Relaxed crystal structures

Li3Mn4As4 (P-42m), relaxed in r2SCAN:
{"group": "P-42m", "cell": {"a": 5.88, "c": 6.156}, "sites": [["Mn", "1a", 0, 0, 0], ["Mn", "1d", 0.5, 0.5, 0], ["Mn", "2e", 0.5, 0, 0], ["Li", "1b", 0.5, 0.5, 0.5], ["Li", "2f", 0.5, 0, 0.5], ["As", "4n", 0.2513, 0.2513, 0.2345]]}

LiMgMn2GeAs (P4mm), relaxed in r2SCAN:
{"group": "P4mm", "cell": {"a": 4.001, "c": 6.515}, "sites": [["Mn", "2c", 0.5, 0, 0], ["Ge", "1a", 0, 0, 0.246], ["Mg", "1b", 0.5, 0.5, 0.3484], ["As", "1b", 0.5, 0.5, 0.7596], ["Li", "1a", 0, 0, 0.6608]]}

LiMgMn2GeAs (P4mm), relaxed in PBEsol:
{"group": "P4mm", "cell": {"a": 3.762, "c": 6.399}, "sites": [["Mn", "2c", 0.5, 0, 0], ["Ge", "1a", 0, 0, 0.2401], ["Mg", "1b", 0.5, 0.5, 0.3425], ["As", "1b", 0.5, 0.5, 0.765], ["Li", "1a", 0, 0, 0.6718]]}

NaMgMn2GeAs (P4mm), relaxed in r2SCAN:
{"group": "P4mm", "cell": {"a": 4.085, "c": 6.755}, "sites": [["Mn", "2c", 0.5, 0, 0], ["Ge", "1a", 0, 0, 0.2305], ["Mg", "1b", 0.5, 0.5, 0.3422], ["As", "1b", 0.5, 0.5, 0.7683], ["Na", "1a", 0, 0, 0.6504]]}

Li2Mn2GeAs (P4mm), relaxed in r2SCAN:
{"group": "P4mm", "cell": {"a": 3.914, "c": 6.67}, "sites": [["Mn", "2c", 0.5, 0, 0], ["Ge", "1a", 0, 0, 0.2488], ["Li", "1b", 0.5, 0.5, 0.3583], ["As", "1b", 0.5, 0.5, 0.7601], ["Li", "1a", 0, 0, 0.6506]]}

Li2MgMn3GeAs2 (Cmme), relaxed in r2SCAN:
{"group": "Cmme", "cell": {"a": 17.058, "b": 5.656, "c": 6.507}, "sites": [["Mn", "4a", 0.25, 0, 0], ["Mn", "8h", 0.0834, 0, 0], ["Ge", "4g", 0, 0.25, 0.2443], ["As", "8n", 0.3328, 0.25, 0.2393], ["Mg", "4g", 0, 0.25, 0.6573], ["Li", "8n", 0.3357, 0.25, 0.6491]]}

LiMgMn2GeAs (Pmma), relaxed in r2SCAN:
{"group": "Pmma", "cell": {"a": 5.645, "b": 5.69, "c": 6.526}, "sites": [["Mn", "4g", 0, 0.2491, 0], ["Ge", "2e", 0.25, 0, 0.2444], ["Mg", "2e", 0.25, 0, 0.6557], ["As", "2f", 0.25, 0.5, 0.7612], ["Li", "2f", 0.25, 0.5, 0.3466]]}

Li2MgMn3GeAs2 (P4/nmm), relaxed in r2SCAN:
{"group": "P4/nmm", "origin": 2, "cell": {"a": 4.006, "c": 19.495}, "sites": [["Mn", "2a", 0.75, 0.25, 0], ["Mn", "4f", 0.75, 0.25, 0.334], ["Ge", "2c", 0.25, 0.25, 0.0828], ["Li", "2c", 0.25, 0.25, 0.218], ["As", "2c", 0.25, 0.25, 0.4133], ["Li", "2c", 0.25, 0.25, 0.5488], ["As", "2c", 0.25, 0.25, 0.7457], ["Mg", "2c", 0.25, 0.25, 0.8868]]}

LiMgMn2GeAs (P4/nmm), relaxed in r2SCAN:
{"group": "P4/nmm", "origin": 2, "cell": {"a": 4.097, "c": 12.745}, "sites": [["Li", "2b", 0.75, 0.25, 0.5], ["Mn", "4f", 0.75, 0.25, 0.256], ["Ge", "2c", 0.25, 0.25, 0.1322], ["Mg", "2c", 0.25, 0.25, 0.9198], ["As", "2c", 0.25, 0.25, 0.6268]]}

LiMgMn2GeAs (Pmm2), relaxed in r2SCAN:
{"group": "Pmm2", "cell": {"a": 4.283, "b": 4.295, "c": 6.163}, "sites": [["Mn", "1c", 0.5, 0, 0], ["Mn", "1b", 0, 0.5, 0.0022], ["Li", "1c", 0.5, 0, 0.4922], ["Mg", "1b", 0, 0.5, 0.4894], ["Ge", "1a", 0, 0, 0.232], ["As", "1d", 0.5, 0.5, 0.7589]]}
